Relaxed structures: C2/c MgGeO3(010) on I-42d CuPN2(110)

1 cell of MgGeO3(010) on 2 of CuPN2(110), with [001] along [1-11]; the film is strained by +3.8% and −3.9% in the plane and +0.6% along its normal. The learned potential PET-MAD placed the film on the substrate, for up to three pairs of terminations. DFT then relaxed up to 6 Å on each side of the interface, with the rest of the substrate held and the rest of the film rigid, and the same atoms of each slab alone.

The interface (24 Cu, 20 Ge, 20 Mg, 48 N, 60 O and 24 P atoms), relaxed in r2SCAN+rVV10:
196
Lattice="4.9596 0 0 -1.9337 9.729 0 0 0 56" pbc="T T F"
N 1.181 3.248 7.243
N 0.215 8.112 7.243
Cu -0.231 2.076 7.535
Cu -1.198 6.941 7.535
N 4.012 0.342 8.009
N 3.045 5.206 8.009
P 1.591 4.457 8.099
P 0.624 9.322 8.099
N 1.547 0.503 9.04
Cu 2.034 2.503 9.046
N 0.58 5.368 9.04
Cu 1.067 7.367 9.046
P 3.985 4.859 9.314
P 3.018 9.724 9.314
N 3.899 3.24 9.58
N 2.933 8.104 9.58
N 4.368 0.812 10.635
N 3.401 5.677 10.635
P -0.482 2.437 10.876
Cu 1.509 4.848 10.858
P -1.449 7.302 10.876
Cu 0.542 9.713 10.858
N 1.1 2.829 11.108
N 0.134 7.694 11.108
N 3.575 2.841 12.196
N 2.608 7.706 12.196
Cu 0 0 12.429
P 1.996 2.432 12.429
Cu -0.967 4.864 12.429
P 1.03 7.297 12.429
N 1.908 0.814 12.696
N 0.941 5.678 12.696
N 1.425 3.246 13.736
N 0.458 8.111 13.736
P 2.48 0 14.002
Cu -0.483 2.432 14.002
P 1.513 4.864 14.002
Cu -1.45 7.297 14.002
N 4.05 0.402 14.269
N 3.083 5.267 14.269
N 1.57 0.402 15.309
N 0.603 5.267 15.309
P 0 0 15.576
Cu 1.996 2.432 15.576
P -0.967 4.864 15.576
Cu 1.03 7.297 15.576
N 3.904 3.246 15.842
N 2.938 8.111 15.842
N 4.388 0.814 16.883
N 3.421 5.678 16.883
Cu 2.48 0 17.149
P -0.483 2.432 17.149
Cu 1.513 4.864 17.149
P -1.45 7.297 17.149
N 1.087 2.834 17.416
N 0.12 7.699 17.416
N 3.566 2.834 18.456
N 2.6 7.699 18.456
Cu 0 0 18.723
P 1.996 2.432 18.723
Cu -0.967 4.864 18.723
P 1.03 7.297 18.723
N 1.908 0.814 18.989
N 0.941 5.678 18.989
N 1.425 3.246 20.029
N 0.458 8.111 20.029
P 2.485 0.006 20.308
Cu -0.48 2.425 20.286
P 1.519 4.865 20.288
Cu 3.505 7.313 20.304
N 3.094 5.264 20.535
N 4.063 0.405 20.558
N 1.591 0.405 21.63
N 0.61 5.279 21.595
P -0.957 4.854 21.843
P 0.01 0.009 21.883
Cu 2.011 2.416 21.896
Cu 1.005 7.313 21.864
N 3.944 3.237 22.123
N 2.908 8.112 22.133
N 3.403 5.644 23.145
N 4.409 0.831 23.185
P -0.404 2.442 23.445
P 3.466 7.27 23.45
Cu 1.536 4.94 23.508
Cu 2.475 0.016 23.722
N 1.155 2.995 23.748
N 0.082 7.717 23.708
P 1.046 6.784 24.718
N 3.674 2.854 24.763
N 2.523 7.531 24.762
P 2.12 2.328 24.973
Cu -1.778 9.35 25.077
Cu -0.624 4.684 25.161
N 1.666 0.883 25.325
N 0.346 6.091 25.935
O 1.828 3.14 26.417
O 4.096 0.355 26.692
Mg 0.605 1.527 27.035
Ge 2.865 3.749 27.765
Mg -0.281 6.464 27.868
O -0.486 3.012 28.038
O 2.976 5.427 27.965
Ge 1.332 9.33 27.961
O 1.269 7.642 28.106
O 1.612 0.243 28.229
O 1.997 2.956 29.139
O 4.091 0.272 29.449
O 0.439 5.335 29.514
Mg 2.127 6.495 29.54
Ge 0.368 3.605 29.552
O -1.158 7.612 29.581
Ge -1.151 9.345 29.7
Mg 3.093 1.592 30.773
O -0.259 2.759 30.887
O 1.485 0.465 30.999
O 2.986 5.297 31.006
O 1.254 7.607 31.047
Mg -0.365 6.471 31.174
O 3.877 0.491 32.404
Mg 0.603 1.619 32.397
O 2.289 2.748 32.404
Ge 2.305 4.498 32.35
Ge 1.927 8.47 32.35
O 0.627 5.105 32.588
O -1.355 7.862 32.588
O 3.107 5.105 33.85
O 1.125 7.862 33.849
O 1.397 0.49 34.034
Mg 3.083 1.62 34.04
O -0.191 2.748 34.034
Ge -0.175 4.498 34.088
Ge -0.554 8.47 34.087
Mg 2.116 6.484 35.243
O 0.507 5.336 35.411
O -1.235 7.632 35.411
O 3.953 0.472 35.486
O 2.212 2.768 35.486
Mg 0.603 1.619 35.654
Ge 2.893 3.605 36.809
Ge 1.338 9.363 36.809
O 2.91 5.355 36.863
Mg -0.364 6.484 36.856
O 1.322 7.613 36.863
O 1.593 0.24 37.047
O -0.388 2.997 37.047
O 4.074 0.241 38.309
O 2.091 2.997 38.308
Ge 0.413 3.605 38.546
O 0.43 5.355 38.492
Mg 2.116 6.484 38.499
O -1.158 7.613 38.493
Ge -1.141 9.362 38.547
Mg 3.083 1.619 39.702
O 1.474 0.471 39.87
O -0.268 2.768 39.87
O 2.986 5.336 39.944
O 1.245 7.632 39.944
Mg -0.364 6.484 40.112
O 3.877 0.491 41.322
Mg 0.603 1.619 41.315
O 2.289 2.748 41.322
Ge 2.305 4.498 41.268
Ge 1.927 8.47 41.268
O 0.627 5.105 41.505
O -1.355 7.862 41.505
O 3.107 5.105 42.768
O 1.125 7.862 42.767
O 1.397 0.49 42.951
Mg 3.083 1.62 42.958
O -0.191 2.748 42.952
Ge -0.175 4.498 43.005
Ge -0.554 8.47 43.005
Mg 2.115 6.483 44.106
O 0.507 5.343 44.318
O -1.239 7.626 44.317
O 3.954 0.472 44.413
O 2.212 2.768 44.413
Mg 0.603 1.62 44.608
Ge 2.892 3.587 45.74
Ge 1.339 9.382 45.741
O 2.933 5.336 45.768
Mg -0.365 6.486 45.803
O 1.297 7.632 45.768
O 1.599 0.226 45.99
O -0.394 3.013 45.991
O 4.102 0.216 47.246
O 2.061 3.026 47.244
Mg 2.116 6.484 47.194
O 0.536 5.37 47.398
O -1.263 7.6 47.398
Ge 0.381 3.646 47.536
Ge -1.111 9.324 47.535
Mg 3.082 1.621 48.372
O 1.648 0.371 48.789
O -0.445 2.87 48.789

The strained slab of C2/c MgGeO3(010) alone (20 Ge, 20 Mg and 60 O atoms), relaxed in r2SCAN+rVV10:
100
Lattice="4.9596 0 0 -1.9337 9.729 0 0 0 35.84" pbc="T T F"
O 4.144 0.352 6.809
O 2.051 2.85 6.808
Mg 0.619 1.6 7.225
Ge 2.877 3.625 8.061
Ge 1.386 9.304 8.062
O 3.031 5.349 8.2
O 1.232 7.58 8.201
O 1.639 0.197 8.353
O -0.402 3.004 8.353
Mg -0.348 6.464 8.404
O 4.096 0.206 9.607
O 2.102 2.994 9.607
O 0.471 5.316 9.83
Mg 2.131 6.465 9.795
O -1.167 7.613 9.83
Ge 0.428 3.567 9.858
Ge -1.124 9.362 9.857
Mg 3.099 1.6 10.989
O 1.491 0.452 11.184
O -0.253 2.749 11.186
O 3.004 5.322 11.28
O 1.258 7.606 11.281
Mg -0.349 6.463 11.492
O 3.893 0.47 12.646
Mg 0.619 1.599 12.64
O 2.305 2.728 12.646
Ge 2.322 4.478 12.592
Ge 1.943 8.45 12.592
O 0.643 5.085 12.83
O -1.339 7.842 12.83
O 3.123 5.085 14.092
O 1.141 7.842 14.092
O 1.413 0.47 14.276
Mg 3.099 1.599 14.283
O -0.175 2.728 14.276
Ge -0.158 4.478 14.33
Ge -0.537 8.45 14.33
Mg 2.132 6.464 15.485
O 3.97 0.452 15.728
O 2.228 2.747 15.728
O 0.523 5.316 15.654
O -1.219 7.612 15.653
Mg 0.619 1.599 15.896
Ge 2.91 3.585 17.051
O 2.926 5.335 17.105
Mg -0.348 6.464 17.098
O 1.338 7.593 17.105
Ge 1.355 9.342 17.051
O 1.61 0.22 17.289
O -0.372 2.977 17.289
O 4.09 0.221 18.551
O 2.108 2.977 18.55
O 0.446 5.335 18.735
Mg 2.132 6.464 18.741
O -1.142 7.592 18.735
Ge 0.429 3.585 18.788
Ge -1.125 9.342 18.789
Mg 3.099 1.599 19.944
O 1.49 0.451 20.112
O -0.252 2.747 20.112
O 3.003 5.316 20.186
O 1.261 7.612 20.187
Mg -0.347 6.463 20.355
Ge 2.322 4.478 21.51
Ge 1.943 8.45 21.51
O 3.893 0.47 21.564
Mg 0.619 1.599 21.557
O 2.305 2.728 21.564
O 0.643 5.085 21.748
O -1.339 7.842 21.748
O 3.123 5.085 23.01
O 1.141 7.842 23.009
O 1.413 0.47 23.194
Mg 3.099 1.599 23.2
O -0.175 2.728 23.194
Ge -0.158 4.478 23.248
Ge -0.537 8.45 23.247
Mg 2.131 6.463 24.348
O 0.524 5.323 24.56
O -1.222 7.606 24.56
O 3.971 0.452 24.655
O 2.228 2.748 24.655
Mg 0.619 1.6 24.851
Ge 2.908 3.567 25.982
O 2.95 5.316 26.011
Mg -0.349 6.466 26.045
O 1.313 7.612 26.011
Ge 1.356 9.362 25.983
O 1.616 0.206 26.233
O -0.378 2.993 26.233
Mg 2.132 6.464 27.437
O 4.118 0.196 27.488
O 2.078 3.006 27.486
O 0.552 5.349 27.64
O -1.247 7.58 27.64
Ge 0.397 3.626 27.778
Ge -1.094 9.304 27.778
Mg 3.099 1.6 28.615
O 1.664 0.351 29.031
O -0.429 2.85 29.032
